Relaxed structures from a DFT study of Co on W's site beside a vacancy of S in free-standing monolayer 2H-WS2

They can include metastable forms and reference structures, such as a clean host or a free molecule. Learned potentials proposed many of the starting structures, and made any amorphous part.

A slab (CoS71W35, charge +1), relaxed in HSE06:
107
Lattice="18.9535 0 0 -9.4768 16.4142 0 0 0 19" pbc="T T F"
S 3.138 1.829 7.924
S 15.817 1.831 7.925
S -1.597 4.587 7.904
S 1.596 4.59 7.903
S -6.302 12.736 7.942
S 6.3 12.735 7.941
S 9.477 12.732 7.936
S -7.888 15.458 7.895
S -4.719 15.488 7.927
S 4.72 15.489 7.929
S 7.888 15.456 7.894
S 6.313 1.836 7.958
S 9.477 1.832 7.975
S 12.641 1.836 7.959
S 4.743 4.562 7.97
S 7.897 4.561 7.985
S 11.057 4.561 7.985
S 14.211 4.561 7.971
S -3.167 7.298 7.97
S 0 7.317 7.951
S 3.166 7.298 7.969
S 6.32 7.29 7.983
S 9.477 7.286 7.989
S 12.633 7.29 7.984
S -4.739 10.02 7.974
S -1.582 10.036 7.964
S 1.581 10.036 7.964
S 4.738 10.02 7.973
S 7.896 10.012 7.975
S 11.057 10.012 7.975
S -3.153 12.76 7.959
S 0 12.769 7.963
S 3.152 12.76 7.958
S -1.576 15.507 7.961
S 1.576 15.507 7.961
S 0.001 1.64 8.141
Co 9.471 16.067 9.314
W -1.526 2.819 9.428
W 1.526 2.823 9.425
W 6.308 0.007 9.508
W 9.477 0.004 9.525
W 12.646 0.007 9.508
W 4.715 2.733 9.508
W 7.889 2.732 9.534
W 11.065 2.732 9.535
W 14.239 2.732 9.509
W -3.147 5.466 9.525
W 0 5.466 9.487
W 3.147 5.466 9.524
W 6.312 5.468 9.541
W 9.477 5.465 9.547
W 12.642 5.468 9.542
W -1.582 8.21 9.52
W 1.581 8.21 9.519
W 4.738 8.202 9.537
W 7.896 8.2 9.544
W 11.057 8.2 9.545
W 14.215 8.202 9.538
W -3.16 10.943 9.526
W 0 10.945 9.523
W 3.159 10.943 9.526
W 6.318 10.936 9.527
W 9.476 10.935 9.524
W 12.634 10.937 9.528
W -7.886 13.669 9.475
W -4.742 13.675 9.504
W -1.581 13.682 9.52
W 1.581 13.682 9.52
W 4.741 13.674 9.504
W 7.884 13.668 9.474
W -6.317 16.402 9.453
W 6.322 16.402 9.454
S -7.979 15.591 10.921
S 7.979 15.585 10.923
S 3.032 1.831 11.012
S 15.922 1.831 11.015
S 9.476 12.791 11.049
S -4.765 15.51 11.047
S 4.766 15.511 11.046
S 6.287 1.819 11.078
S 9.477 1.82 11.09
S 12.667 1.818 11.079
S -1.529 4.54 11.069
S 1.53 4.54 11.068
S 4.718 4.542 11.082
S 14.235 4.542 11.084
S 7.89 4.55 11.1
S 11.064 4.55 11.101
S -3.148 7.288 11.087
S 0 7.284 11.063
S 3.148 7.287 11.086
S 6.312 7.29 11.103
S 9.477 7.29 11.106
S 12.641 7.29 11.103
S -4.737 10.034 11.09
S -1.579 10.032 11.083
S 1.578 10.031 11.082
S 4.736 10.033 11.089
S 7.898 10.035 11.093
S 11.055 10.035 11.093
S -6.328 12.784 11.067
S -3.166 12.775 11.076
S 0 12.772 11.079
S 3.165 12.774 11.076
S 6.326 12.782 11.067
S -1.591 15.509 11.075
S 1.591 15.508 11.075

A slab (CoS71W35, net moment 1 μB), relaxed in HSE06:
107
Lattice="18.9535 0 0 -9.4768 16.4142 0 0 0 19" pbc="T T F"
S 3.158 1.84 7.923
S 15.797 1.839 7.923
S -1.595 4.569 7.923
S 1.596 4.569 7.923
S -6.295 12.737 7.941
S 6.294 12.737 7.941
S 9.477 12.747 7.94
S -7.87 15.46 7.894
S -4.711 15.491 7.927
S 4.71 15.491 7.927
S 7.867 15.458 7.893
S 6.318 1.84 7.963
S 9.477 1.835 7.978
S 12.636 1.84 7.963
S 4.744 4.571 7.976
S 7.898 4.567 7.989
S 11.056 4.567 7.989
S 14.21 4.57 7.976
S -3.163 7.295 7.976
S 0 7.306 7.959
S 3.163 7.295 7.976
S 6.319 7.295 7.988
S 9.477 7.293 7.993
S 12.634 7.295 7.988
S -4.735 10.02 7.977
S -1.579 10.031 7.969
S 1.579 10.031 7.969
S 4.735 10.02 7.977
S 7.896 10.02 7.977
S 11.058 10.02 7.977
S -3.149 12.759 7.961
S 0 12.766 7.966
S 3.148 12.759 7.96
S -1.573 15.507 7.962
S 1.572 15.507 7.962
S 0 1.593 8.201
Co 9.474 15.988 9.321
W -1.542 2.784 9.441
W 1.543 2.784 9.441
W 3.182 0.016 9.451
W 6.314 0.005 9.509
W 9.477 0.005 9.526
W 12.639 0.005 9.509
W 15.771 0.014 9.451
W 4.722 2.742 9.513
W 7.892 2.737 9.537
W 11.062 2.737 9.537
W 14.232 2.741 9.513
W -3.148 5.467 9.532
W 0 5.461 9.499
W 3.148 5.467 9.532
W 6.314 5.474 9.545
W 12.64 5.474 9.545
W -4.735 8.204 9.542
W -1.579 8.206 9.526
W 1.579 8.206 9.526
W 4.735 8.204 9.542
W 7.896 8.208 9.547
W 11.058 8.208 9.547
W -6.315 10.941 9.529
W -3.156 10.942 9.528
W 0 10.944 9.526
W 3.156 10.942 9.528
W 6.315 10.94 9.528
W 9.477 10.945 9.524
W -7.869 13.677 9.474
W -4.737 13.676 9.504
W -1.579 13.682 9.521
W 1.578 13.682 9.521
W 4.736 13.676 9.504
W 7.868 13.676 9.474
W 9.477 5.472 9.551
S -7.963 15.59 10.918
S 7.961 15.588 10.919
S 3.063 1.829 11.029
S 15.891 1.828 11.028
S 9.477 12.806 11.043
S -4.759 15.512 11.047
S 4.758 15.512 11.047
S 6.294 1.82 11.079
S 9.477 1.822 11.092
S 12.66 1.82 11.079
S -1.534 4.526 11.072
S 1.534 4.526 11.072
S 4.723 4.55 11.089
S 14.231 4.549 11.089
S 7.892 4.555 11.103
S 11.062 4.555 11.103
S -3.147 7.287 11.093
S 0 7.279 11.071
S 3.147 7.287 11.093
S 6.313 7.297 11.105
S 9.477 7.298 11.107
S 12.641 7.297 11.105
S -4.735 10.036 11.092
S -1.577 10.03 11.086
S 1.577 10.03 11.086
S 4.734 10.036 11.092
S 7.899 10.045 11.092
S 11.054 10.045 11.092
S -6.322 12.786 11.068
S -3.163 12.775 11.076
S 0 12.772 11.081
S 3.162 12.775 11.076
S 6.321 12.785 11.068
S -1.588 15.508 11.077
S 1.588 15.508 11.077

A slab (CoS71W35, net moment 1 μB), relaxed in HSE06:
107
Lattice="18.9535 0 0 -9.4768 16.4142 0 0 0 19" pbc="T T F"
S 3.153 1.843 7.929
S 6.316 1.838 7.946
S 9.478 1.83 7.947
S 12.639 1.838 7.946
S 15.805 1.839 7.932
S -1.599 4.577 7.927
S 1.6 4.575 7.927
S -3.161 7.31 7.942
S 3.16 7.31 7.941
S 6.318 7.293 7.946
S 9.477 7.286 7.947
S 12.637 7.292 7.947
S -4.726 10.019 7.937
S -1.575 10.032 7.939
S 1.573 10.032 7.938
S 4.725 10.018 7.936
S 7.89 10.009 7.934
S 11.064 10.009 7.935
S -6.282 12.724 7.906
S 6.278 12.719 7.905
S 9.477 12.721 7.915
S -3.147 12.763 7.935
S -0.001 12.77 7.937
S 3.145 12.761 7.934
S 7.851 15.444 7.915
S -7.861 15.452 7.92
S -4.716 15.495 7.917
S -1.576 15.509 7.939
S 1.574 15.508 7.939
S 4.712 15.492 7.916
S 4.742 4.582 7.954
S 7.899 4.561 7.95
S 11.056 4.561 7.951
S 14.213 4.58 7.955
S 0 7.294 7.95
S 0 1.354 9.18
Co 9.469 15.7 9.385
W 3.211 0.02 9.466
W 6.318 0 9.494
W 9.476 0.004 9.501
W 12.635 0 9.494
W 15.741 0.009 9.466
W 7.898 2.739 9.506
W 11.057 2.738 9.506
W -1.639 2.843 9.507
W 1.645 2.838 9.507
W 4.735 2.753 9.502
W 14.222 2.751 9.503
W -3.165 5.507 9.515
W 0.002 5.462 9.503
W 3.165 5.507 9.514
W 6.323 5.477 9.51
W 9.478 5.47 9.509
W 12.633 5.477 9.51
W -4.736 8.21 9.505
W -1.582 8.216 9.503
W 1.582 8.216 9.502
W 4.736 8.209 9.504
W 7.896 8.2 9.502
W 11.058 8.2 9.503
W -6.305 10.926 9.491
W -3.153 10.941 9.497
W -0.001 10.947 9.498
W 3.152 10.94 9.496
W 6.303 10.924 9.491
W 9.476 10.918 9.484
W -7.846 13.62 9.46
W 7.843 13.615 9.459
W -4.736 13.669 9.483
W -1.576 13.683 9.495
W 1.575 13.682 9.495
W 4.733 13.666 9.483
S -7.931 15.505 10.938
S 7.92 15.495 10.943
S 9.476 12.749 11.019
S -3.158 12.77 11.049
S 3.156 12.768 11.049
S -4.742 15.496 11.045
S 4.738 15.492 11.045
S 3.142 1.819 11.055
S 6.312 1.827 11.056
S 9.477 1.824 11.063
S 12.643 1.826 11.057
S 15.817 1.814 11.053
S -1.579 4.59 11.095
S 1.582 4.588 11.093
S 4.742 4.575 11.065
S 7.899 4.559 11.068
S 11.056 4.558 11.068
S 14.213 4.573 11.066
S -3.159 7.32 11.073
S 0.001 7.297 11.053
S 3.159 7.319 11.072
S 6.319 7.3 11.066
S 9.477 7.294 11.064
S 12.635 7.3 11.066
S -4.732 10.032 11.059
S -1.576 10.039 11.06
S 1.575 10.038 11.059
S 4.73 10.03 11.059
S 7.895 10.026 11.051
S 11.058 10.026 11.051
S -6.303 12.748 11.051
S 6.3 12.744 11.051
S -0.001 12.772 11.056
S -1.582 15.505 11.056
S 1.581 15.505 11.056

A slab (CoS71W35, net moment 3 μB), relaxed in HSE06:
107
Lattice="18.9535 0 0 -9.4768 16.4142 0 0 0 19" pbc="T T F"
S 3.191 1.806 7.918
S 6.334 1.826 7.937
S 9.477 1.822 7.937
S 12.62 1.826 7.937
S 15.763 1.806 7.918
S -1.6 4.586 7.912
S 1.6 4.585 7.912
S 4.752 4.575 7.946
S 7.903 4.561 7.939
S 11.051 4.561 7.939
S 14.202 4.575 7.945
S -3.166 7.316 7.932
S 3.166 7.316 7.932
S 6.322 7.3 7.938
S 9.477 7.296 7.939
S 12.631 7.3 7.938
S -4.733 10.029 7.937
S -1.576 10.029 7.938
S 1.575 10.029 7.938
S 4.733 10.029 7.937
S 7.895 10.027 7.939
S 11.058 10.027 7.939
S -6.296 12.745 7.929
S 6.297 12.745 7.928
S -3.149 12.759 7.939
S 0 12.764 7.938
S 3.149 12.759 7.939
S 9.477 12.753 7.946
S -4.715 15.485 7.934
S -1.575 15.5 7.939
S 1.574 15.5 7.938
S 4.715 15.485 7.934
S 0 7.285 7.954
S -7.892 15.494 7.986
S 7.892 15.494 7.986
W 6.328 -0.001 9.499
W 9.477 -0.001 9.498
W 12.625 -0.001 9.498
S 0 1.482 9.498
W 4.766 2.739 9.5
W 7.906 2.736 9.498
W 11.048 2.736 9.498
W 14.188 2.739 9.499
W 1.762 2.849 9.5
W 17.191 2.85 9.5
W 0 5.445 9.5
W -3.175 5.511 9.499
W 3.175 5.51 9.5
W 6.329 5.479 9.498
W 9.477 5.474 9.498
W 12.625 5.479 9.498
W -4.741 8.213 9.498
W -1.586 8.211 9.499
W 1.586 8.211 9.499
W 4.741 8.213 9.498
W 7.898 8.207 9.498
W 11.055 8.207 9.498
W -6.309 10.933 9.498
W -3.153 10.938 9.498
W 0 10.941 9.498
W 3.153 10.938 9.498
W 6.309 10.933 9.498
W 9.477 10.932 9.498
W -7.853 13.641 9.499
W 7.853 13.641 9.498
W -4.729 13.663 9.499
W -1.575 13.676 9.498
W 1.574 13.676 9.498
W 4.729 13.663 9.498
Co 9.477 15.789 9.498
W -6.253 16.412 9.5
W 6.252 16.412 9.499
S 0 7.286 11.045
S -7.893 15.494 11.011
S 7.893 15.494 11.011
S 3.191 1.806 11.082
S 6.335 1.826 11.06
S 9.477 1.822 11.059
S 12.619 1.826 11.06
S 15.762 1.805 11.082
S -1.601 4.586 11.088
S 1.601 4.586 11.088
S 4.752 4.575 11.053
S 7.903 4.562 11.057
S 11.05 4.561 11.057
S 14.201 4.575 11.053
S -3.166 7.317 11.066
S 3.166 7.317 11.066
S 6.323 7.3 11.058
S 9.477 7.296 11.056
S 12.631 7.3 11.058
S -4.733 10.029 11.059
S -1.575 10.03 11.059
S 1.575 10.03 11.059
S 4.733 10.029 11.059
S 7.895 10.027 11.056
S 11.058 10.027 11.056
S -6.297 12.744 11.068
S 6.296 12.744 11.068
S -3.149 12.759 11.057
S 0 12.764 11.058
S 3.149 12.759 11.057
S 9.477 12.753 11.05
S -4.714 15.484 11.064
S -1.574 15.499 11.058
S 1.574 15.499 11.058
S 4.714 15.484 11.064

A slab (CoS71W35, net moment 3 μB), relaxed in HSE06:
107
Lattice="18.9535 0 0 -9.4768 16.4142 0 0 0 19" pbc="T T F"
S 3.181 1.841 7.933
S 15.785 1.826 7.935
S -1.601 4.578 7.938
S 1.606 4.559 7.944
S -7.821 15.448 7.88
S 7.796 15.443 7.888
S 6.327 1.84 7.978
S 9.477 1.835 7.992
S 12.63 1.839 7.98
S 4.751 4.573 7.989
S 7.902 4.572 8
S 11.056 4.571 8.002
S 14.209 4.57 7.991
S -3.164 7.296 7.995
S 0.002 7.294 7.984
S 3.163 7.293 7.991
S 6.323 7.302 8.002
S 9.479 7.303 8.006
S 12.634 7.301 8.004
S -4.733 10.023 7.996
S -1.579 10.024 7.991
S 1.576 10.024 7.989
S 4.731 10.019 7.993
S 7.898 10.034 7.993
S 11.057 10.035 7.994
S -6.285 12.741 7.966
S 6.28 12.733 7.963
S -3.145 12.757 7.981
S -0.003 12.76 7.985
S 3.138 12.752 7.978
S 9.477 12.784 7.971
S -4.703 15.497 7.953
S -1.57 15.503 7.978
S 1.564 15.502 7.979
S 4.689 15.487 7.954
S -0.005 1.693 8.135
Co 9.526 16.196 9.366
W 3.185 0.026 9.477
W 6.326 0.006 9.528
W 9.474 0.004 9.543
W 12.622 0.005 9.529
W 4.735 2.744 9.53
W 14.226 2.738 9.531
W -1.571 2.785 9.451
W 1.58 2.754 9.458
W 0.006 5.449 9.522
W -3.154 5.467 9.548
W 3.155 5.467 9.546
W -1.578 8.2 9.548
W 1.58 8.199 9.546
W -6.312 10.945 9.549
W -3.153 10.941 9.549
W -0.002 10.937 9.548
W 3.151 10.937 9.547
W 6.309 10.939 9.546
W 9.477 10.964 9.541
W -7.848 13.704 9.497
W -4.727 13.678 9.527
W -1.577 13.68 9.541
W 1.572 13.677 9.541
W 4.718 13.67 9.525
W 7.846 13.69 9.496
W 6.281 16.404 9.482
W 7.897 2.743 9.55
W 11.059 2.741 9.551
W 6.321 5.479 9.558
W 9.479 5.479 9.563
W 12.638 5.477 9.559
W -4.736 8.206 9.56
W 4.735 8.203 9.557
W 7.898 8.218 9.56
W 11.057 8.218 9.562
S 15.873 1.814 11.041
S -7.906 15.572 11.006
S 7.881 15.553 11
S 3.1 1.827 11.057
S 6.305 1.825 11.095
S 9.477 1.826 11.107
S 12.652 1.824 11.096
S -1.545 4.522 11.083
S 1.557 4.51 11.079
S 14.226 4.55 11.105
S 4.733 4.555 11.103
S 7.897 4.562 11.117
S 11.06 4.561 11.117
S -3.151 7.286 11.111
S 0.003 7.269 11.093
S 3.151 7.283 11.11
S 6.318 7.302 11.118
S 9.478 7.306 11.12
S 12.638 7.301 11.12
S -4.734 10.036 11.111
S -1.577 10.024 11.108
S 1.575 10.023 11.106
S 4.732 10.031 11.109
S 7.902 10.054 11.108
S 11.051 10.055 11.109
S -6.311 12.787 11.089
S -3.158 12.773 11.099
S -0.003 12.767 11.102
S 3.151 12.767 11.099
S 6.305 12.777 11.087
S 9.476 12.833 11.053
S -4.745 15.52 11.066
S -1.584 15.507 11.097
S 1.577 15.505 11.097
S 4.727 15.505 11.069

A slab (CoS71W35, charge -1), relaxed in r2SCAN+rVV10:
107
Lattice="19.0199 0 0 -9.5099 16.4717 0 0 0 19" pbc="T T F"
S 3.187 1.85 7.913
S 15.831 1.851 7.913
S -1.597 4.558 7.94
S 1.596 4.558 7.94
S -6.312 12.782 7.933
S 6.312 12.783 7.934
S 9.51 12.801 7.938
S -7.88 15.52 7.891
S -4.719 15.543 7.916
S 4.719 15.544 7.916
S 7.88 15.521 7.892
S 6.344 1.846 7.96
S 9.51 1.839 7.973
S 12.675 1.846 7.96
S 4.761 4.591 7.974
S 7.926 4.584 7.984
S 11.093 4.584 7.984
S 14.258 4.591 7.974
S -3.169 7.313 7.975
S 0 7.312 7.965
S 3.169 7.313 7.975
S 6.34 7.323 7.984
S 9.51 7.323 7.988
S 12.679 7.323 7.984
S -4.748 10.052 7.972
S -1.582 10.056 7.968
S 1.582 10.056 7.968
S 4.748 10.053 7.972
S 7.922 10.061 7.972
S 11.097 10.061 7.972
S -3.156 12.799 7.957
S 0 12.804 7.962
S 3.156 12.799 7.957
S -1.576 15.557 7.956
S 1.576 15.557 7.957
S -0.001 1.523 8.3
Co 9.511 15.927 9.33
W 3.226 0.041 9.451
W 9.51 0.001 9.526
W 15.793 0.042 9.451
W -1.581 2.75 9.459
W 1.579 2.75 9.458
W 7.922 2.747 9.536
W 11.097 2.747 9.537
W 4.746 2.755 9.516
W 14.273 2.755 9.516
W -3.159 5.483 9.537
W 0 5.465 9.515
W 3.158 5.483 9.537
W 6.338 5.495 9.545
W 9.509 5.493 9.549
W 12.681 5.495 9.545
W -4.748 8.23 9.542
W -1.583 8.227 9.531
W 1.582 8.227 9.531
W 4.748 8.231 9.542
W 7.923 8.241 9.545
W 11.096 8.241 9.545
W -6.333 10.98 9.527
W -3.164 10.976 9.529
W 0 10.976 9.529
W 3.164 10.976 9.529
W 6.333 10.98 9.527
W 9.51 10.99 9.521
W -7.88 13.734 9.473
W -4.749 13.722 9.503
W -1.582 13.726 9.521
W 1.581 13.726 9.521
W 4.749 13.723 9.503
W 7.88 13.734 9.473
W -3.17 16.47 9.509
W 3.169 16.47 9.509
S -7.978 15.649 10.917
S 7.978 15.65 10.917
S 3.106 1.832 11.049
S 15.913 1.832 11.05
S 9.51 12.86 11.042
S 6.323 1.825 11.083
S 9.509 1.827 11.095
S 12.696 1.825 11.083
S -1.55 4.522 11.08
S 1.55 4.522 11.08
S 4.744 4.57 11.095
S 7.921 4.573 11.107
S 11.098 4.573 11.107
S 14.275 4.57 11.095
S -3.159 7.308 11.101
S 0 7.295 11.084
S 3.158 7.308 11.101
S 6.336 7.325 11.108
S 9.51 7.328 11.109
S 12.684 7.325 11.108
S -4.75 10.07 11.096
S -1.582 10.06 11.093
S 1.581 10.06 11.093
S 4.749 10.07 11.096
S 7.927 10.086 11.094
S 11.093 10.086 11.094
S -6.339 12.83 11.073
S -3.171 12.816 11.079
S 0 12.812 11.086
S 3.171 12.816 11.079
S 6.339 12.831 11.073
S -4.768 15.563 11.056
S -1.591 15.558 11.082
S 1.591 15.558 11.082
S 4.767 15.563 11.057

A slab (CoS71W35, charge -1, net moment 2 μB), relaxed in r2SCAN+rVV10:
107
Lattice="19.0199 0 0 -9.5099 16.4717 0 0 0 19" pbc="T T F"
S 3.172 1.842 7.931
S 15.849 1.84 7.932
S -1.595 4.559 7.931
S 1.596 4.56 7.931
S -7.852 15.513 7.876
S 7.85 15.51 7.876
S -4.722 15.552 7.949
S 6.342 1.843 7.979
S 9.51 1.84 7.996
S 12.678 1.843 7.979
S 4.76 4.581 7.986
S 7.926 4.582 8.002
S 11.094 4.582 8.002
S 14.26 4.58 7.986
S -3.171 7.31 7.983
S 0 7.322 7.963
S 3.171 7.31 7.983
S 6.341 7.322 7.998
S 9.51 7.324 8.003
S 12.678 7.322 7.998
S -4.748 10.054 7.987
S -1.584 10.06 7.979
S 1.583 10.06 7.98
S 4.747 10.054 7.987
S 7.924 10.068 7.986
S 11.095 10.068 7.986
S -6.309 12.788 7.956
S -3.155 12.802 7.974
S -0.001 12.807 7.98
S 3.154 12.802 7.974
S 6.307 12.787 7.956
S 9.51 12.833 7.955
S -1.576 15.559 7.979
S 1.575 15.559 7.979
S 4.722 15.551 7.95
S 0 1.643 8.058
Co 9.5 16.278 9.328
W -1.522 2.746 9.446
W 1.523 2.747 9.446
W 3.187 0.021 9.477
W 6.344 0.003 9.532
W 9.509 0.002 9.548
W 12.675 0.003 9.532
W 15.833 0.018 9.479
W 4.737 2.748 9.53
W 14.283 2.747 9.53
W -3.153 5.472 9.539
W 0 5.469 9.504
W 3.153 5.473 9.539
W -1.582 8.225 9.537
W 1.582 8.225 9.538
W -6.334 10.982 9.542
W -3.164 10.977 9.544
W -0.001 10.975 9.543
W 3.163 10.977 9.544
W 6.333 10.981 9.542
W 9.51 11.006 9.533
W -4.744 13.725 9.523
W -1.582 13.726 9.541
W 1.581 13.726 9.541
W 4.743 13.723 9.523
W -7.883 13.765 9.485
W 7.881 13.763 9.484
W 7.919 2.748 9.557
W 11.101 2.748 9.557
W 6.335 5.493 9.56
W 9.51 5.495 9.567
W 12.685 5.493 9.56
W -4.747 8.228 9.554
W 4.747 8.228 9.554
W 7.923 8.245 9.56
W 11.096 8.245 9.559
S 3.07 1.834 11.048
S 15.95 1.833 11.048
S 9.509 12.888 11.046
S -7.957 15.635 10.977
S 7.95 15.63 10.984
S 6.314 1.828 11.104
S 9.51 1.83 11.116
S 12.706 1.827 11.104
S -1.528 4.508 11.074
S 1.529 4.509 11.074
S 4.734 4.564 11.106
S 7.918 4.576 11.124
S 11.102 4.575 11.124
S 14.286 4.563 11.106
S -3.153 7.298 11.107
S 0 7.29 11.086
S 3.153 7.298 11.107
S 6.334 7.326 11.121
S 9.51 7.332 11.124
S 12.686 7.325 11.121
S -4.75 10.068 11.108
S -1.582 10.055 11.104
S 1.581 10.055 11.104
S 4.749 10.067 11.109
S 7.93 10.094 11.107
S 11.089 10.094 11.107
S -6.341 12.834 11.082
S -3.171 12.814 11.1
S -0.001 12.809 11.104
S 3.169 12.814 11.1
S 6.339 12.833 11.083
S -4.768 15.569 11.07
S -1.591 15.558 11.104
S 1.59 15.558 11.104
S 4.766 15.567 11.071

A slab (CoS71W35, charge -1, net moment 2 μB), relaxed in r2SCAN+rVV10:
107
Lattice="19.0199 0 0 -9.5099 16.4717 0 0 0 19" pbc="T T F"
S 3.151 1.837 7.909
S 15.868 1.837 7.91
S -1.601 4.603 7.897
S 1.599 4.603 7.897
S -0.001 7.349 7.939
S -6.329 12.784 7.935
S 6.326 12.784 7.935
S 9.509 12.764 7.931
S -7.928 15.514 7.892
S -4.747 15.544 7.926
S 4.745 15.544 7.926
S 7.925 15.513 7.891
S 6.33 1.839 7.96
S 9.509 1.835 7.976
S 12.688 1.839 7.96
S 4.754 4.578 7.965
S 7.922 4.572 7.984
S 11.096 4.572 7.984
S 14.264 4.577 7.965
S -3.175 7.326 7.962
S 3.173 7.326 7.962
S 6.338 7.312 7.981
S 9.509 7.308 7.987
S 12.681 7.312 7.981
S 7.92 10.043 7.972
S 11.098 10.043 7.972
S -4.755 10.057 7.969
S -1.587 10.074 7.96
S 1.585 10.074 7.96
S 4.752 10.057 7.969
S -3.165 12.806 7.957
S -0.001 12.816 7.961
S 3.163 12.806 7.957
S -1.585 15.561 7.962
S 1.583 15.561 7.962
S -0.001 1.682 8.079
Co 9.507 16.171 9.337
W 3.163 0.005 9.45
W 15.855 0.004 9.45
W -1.518 2.805 9.409
W 1.516 2.804 9.409
W 6.323 0.001 9.511
W 9.509 0.001 9.529
W 12.695 0.001 9.511
W 4.721 2.743 9.507
W 7.913 2.739 9.538
W 11.105 2.739 9.538
W 14.297 2.743 9.507
W -3.155 5.49 9.518
W -0.001 5.498 9.479
W 3.153 5.49 9.518
W 6.329 5.484 9.541
W 9.509 5.481 9.549
W 12.689 5.483 9.541
W -4.75 8.231 9.537
W -1.585 8.241 9.517
W 1.583 8.241 9.517
W 4.748 8.231 9.536
W 7.92 8.225 9.544
W 11.098 8.225 9.544
W -6.337 10.978 9.527
W -3.17 10.982 9.526
W -0.001 10.986 9.523
W 3.168 10.982 9.526
W 6.335 10.978 9.527
W 9.509 10.967 9.524
W -4.762 13.723 9.505
W -1.588 13.729 9.522
W 1.586 13.729 9.522
W 4.76 13.723 9.505
W 7.923 13.692 9.475
W 11.094 13.692 9.475
S -8.027 15.643 10.916
S 8.024 15.642 10.917
S 3.036 1.833 11.014
S 15.983 1.833 11.014
S 6.299 1.823 11.081
S 9.509 1.824 11.096
S 12.719 1.823 11.082
S -1.53 4.544 11.055
S 1.528 4.544 11.055
S 4.725 4.558 11.084
S 7.913 4.564 11.105
S 11.105 4.564 11.105
S 14.294 4.558 11.085
S -3.155 7.311 11.089
S -0.001 7.311 11.065
S 3.153 7.311 11.089
S 6.328 7.313 11.104
S 9.509 7.313 11.109
S 12.69 7.313 11.104
S -4.753 10.069 11.093
S -1.584 10.067 11.085
S 1.582 10.067 11.085
S 4.751 10.069 11.093
S 7.921 10.066 11.094
S 11.097 10.066 11.094
S -6.354 12.828 11.072
S -3.18 12.819 11.08
S -0.001 12.817 11.085
S 3.178 12.819 11.08
S 6.351 12.828 11.072
S 9.509 12.817 11.06
S -4.797 15.566 11.05
S -1.601 15.561 11.082
S 1.599 15.561 11.082
S 4.795 15.566 11.05

A slab (CoS71W35, charge -1, net moment 4 μB), relaxed in r2SCAN+rVV10:
107
Lattice="19.0199 0 0 -9.5099 16.4717 0 0 0 19" pbc="T T F"
S -0.001 1.775 7.933
S 3.162 1.833 7.897
S 15.857 1.832 7.897
S -1.601 4.591 7.896
S 1.6 4.59 7.896
S 0 7.337 7.941
S -7.915 15.53 7.894
S -4.74 15.546 7.93
S 4.739 15.546 7.931
S 7.915 15.53 7.895
S 6.336 1.839 7.952
S 9.51 1.837 7.968
S 12.683 1.839 7.953
S 4.757 4.58 7.957
S 7.925 4.579 7.976
S 11.095 4.579 7.976
S 14.262 4.58 7.957
S -3.175 7.323 7.96
S 3.174 7.323 7.96
S 6.341 7.322 7.978
S 9.51 7.321 7.984
S 12.678 7.322 7.978
S -4.756 10.062 7.971
S -1.587 10.069 7.961
S 1.586 10.069 7.961
S 4.755 10.062 7.971
S 7.925 10.062 7.977
S 11.094 10.062 7.977
S -6.335 12.798 7.951
S -3.166 12.805 7.957
S 0 12.811 7.96
S 3.165 12.805 7.958
S 6.334 12.798 7.951
S 9.509 12.803 7.954
S -1.581 15.558 7.956
S 1.581 15.558 7.956
Co 0.001 0.073 9.408
W -1.526 2.764 9.397
W 1.525 2.763 9.397
W 3.157 0.002 9.452
W 6.334 0.003 9.507
W 9.51 0.002 9.523
W 12.686 0.003 9.508
W 15.862 0.001 9.452
W 4.728 2.744 9.499
W 7.916 2.744 9.529
W 11.103 2.744 9.529
W 14.291 2.744 9.499
W -3.157 5.481 9.511
W 0 5.481 9.475
W 3.156 5.481 9.51
W 6.332 5.488 9.534
W 9.509 5.489 9.542
W 12.687 5.488 9.534
W -4.75 8.233 9.535
W -1.584 8.233 9.517
W 1.583 8.233 9.517
W 4.749 8.233 9.535
W 7.922 8.236 9.544
W 11.097 8.236 9.544
W -6.337 10.985 9.532
W -3.169 10.981 9.527
W 0 10.981 9.523
W 3.168 10.981 9.527
W 6.336 10.985 9.532
W 9.509 10.988 9.534
W -7.926 13.727 9.497
W -4.755 13.727 9.509
W -1.586 13.727 9.52
W 1.585 13.727 9.52
W 4.755 13.727 9.51
W 7.926 13.728 9.498
S 3.055 1.829 11.009
S 15.964 1.829 11.01
S -1.534 4.516 11.037
S 1.533 4.516 11.037
S -7.98 15.644 10.972
S -4.784 15.574 11.048
S 4.783 15.574 11.049
S 7.98 15.644 10.972
S 6.306 1.828 11.074
S 9.509 1.828 11.088
S 12.713 1.828 11.075
S 4.729 4.558 11.077
S 7.916 4.569 11.097
S 11.103 4.569 11.097
S 14.29 4.558 11.078
S -3.155 7.303 11.085
S 0 7.296 11.063
S 3.154 7.303 11.084
S 6.331 7.316 11.1
S 9.509 7.32 11.106
S 12.688 7.317 11.101
S -4.751 10.068 11.094
S -1.583 10.061 11.085
S 1.582 10.06 11.085
S 4.75 10.068 11.094
S 7.923 10.076 11.099
S 11.096 10.076 11.099
S -6.346 12.833 11.078
S -3.174 12.819 11.082
S -0.001 12.814 11.084
S 3.173 12.819 11.082
S 6.345 12.833 11.078
S 9.51 12.843 11.075
S -1.595 15.562 11.078
S 1.594 15.562 11.079
